Relaxed crystal structures

Pd6SbTe2 (I4mm), relaxed in r2SCAN:
{"group": "I4mm", "cell": {"a": 4.124, "c": 20.307}, "sites": [["Pd", "2a", 0, 0, 0], ["Pd", "2a", 0, 0, 0.3034], ["Pd", "4b", 0, 0.5, 0.0939], ["Pd", "4b", 0, 0.5, 0.4053], ["Sb", "2a", 0, 0, 0.4984], ["Te", "2a", 0, 0, 0.1748], ["Te", "2a", 0, 0, 0.8172]]}

In3SbTe2 (P-3m1), relaxed in r2SCAN:
{"group": "P-3m1", "cell": {"a": 4.371, "c": 10.642}, "sites": [["Sb", "1a", 0, 0, 0], ["In", "2d", "1/3", "2/3", 0.1544], ["Te", "2d", "1/3", "2/3", 0.6692], ["In", "1b", 0, 0, 0.5]]}

Lu5SbTe4 (R-3m), relaxed in r2SCAN:
{"group": "R-3m", "cell": {"a": 4.273, "c": 52.051}, "sites": [["Sb", "3a", 0, 0, 0], ["Lu", "6c", 0, 0, 0.1007], ["Te", "6c", 0, 0, 0.1997], ["Lu", "6c", 0, 0, 0.3015], ["Te", "6c", 0, 0, 0.4003], ["Lu", "3b", 0, 0, 0.5]]}

Li2SbTe5 (P4/mmm), relaxed in PBEsol:
{"group": "P4/mmm", "cell": {"a": 6.044, "c": 6.04}, "sites": [["Li", "1a", 0, 0, 0], ["Li", "1d", 0.5, 0.5, 0.5], ["Sb", "1c", 0.5, 0.5, 0], ["Te", "1b", 0, 0, 0.5], ["Te", "2f", 0, 0.5, 0], ["Te", "2e", 0, 0.5, 0.5]]}

Th4SbTe3 (Pm-3m), relaxed in PBEsol:
{"group": "Pm-3m", "cell": {"a": 6.253}, "sites": [["Sb", "1a", 0, 0, 0], ["Te", "3c", 0, 0.5, 0.5], ["Th", "1b", 0.5, 0.5, 0.5], ["Th", "3d", 0.5, 0, 0]]}

Th4SbTe3 (Im-3m), relaxed in r2SCAN:
{"group": "Im-3m", "cell": {"a": 7.722}, "sites": [["Sb", "2a", 0, 0, 0], ["Te", "6b", 0, 0.5, 0.5], ["Th", "8c", 0.25, 0.25, 0.25]]}

Th2SbTe (R-3m), relaxed in PBEsol:
{"group": "R-3m", "cell": {"a": 4.459, "c": 21.458}, "sites": [["Sb", "3a", 0, 0, 0], ["Te", "3b", 0, 0, 0.5], ["Th", "6c", 0, 0, 0.2507]]}

Th2SbTe5 (Amm2), relaxed in PBEsol:
{"group": "Amm2", "cell": {"a": 4.386, "b": 4.416, "c": 25.097}, "sites": [["Th", "2a", 0, 0, 0.832], ["Th", "2b", 0.5, 0, 0.1609], ["Te", "2a", 0, 0, 0.7006], ["Te", "2b", 0.5, 0, 0.2917], ["Sb", "2a", 0, 0, 0.0642], ["Te", "2b", 0.5, 0, 0.9248], ["Te", "2a", 0, 0, 0.4243], ["Te", "2b", 0.5, 0, 0.567]]}

Y2SbTe5 (Amm2), relaxed in PBEsol:
{"group": "Amm2", "cell": {"a": 4.253, "b": 4.246, "c": 25.628}, "sites": [["Y", "2a", 0, 0, 0.832], ["Y", "2b", 0.5, 0, 0.1723], ["Te", "2a", 0, 0, 0.7082], ["Te", "2b", 0.5, 0, 0.2956], ["Sb", "2a", 0, 0, 0.0669], ["Te", "2b", 0.5, 0, 0.9284], ["Te", "2a", 0, 0, 0.4285], ["Te", "2b", 0.5, 0, 0.5788]]}

Th4SbTe3 (Pm-3m), relaxed in r2SCAN:
{"group": "Pm-3m", "cell": {"a": 6.335}, "sites": [["Sb", "1a", 0, 0, 0], ["Te", "3c", 0, 0.5, 0.5], ["Th", "1b", 0.5, 0.5, 0.5], ["Th", "3d", 0.5, 0, 0]]}

Th5SbTe4 (I4/m), relaxed in r2SCAN:
{"group": "I4/m", "cell": {"a": 10.016, "c": 6.327}, "sites": [["Sb", "2a", 0, 0, 0], ["Te", "8h", 0.1991, 0.4006, 0], ["Th", "2b", 0, 0, 0.5], ["Th", "8h", 0.2971, 0.1002, 0]]}
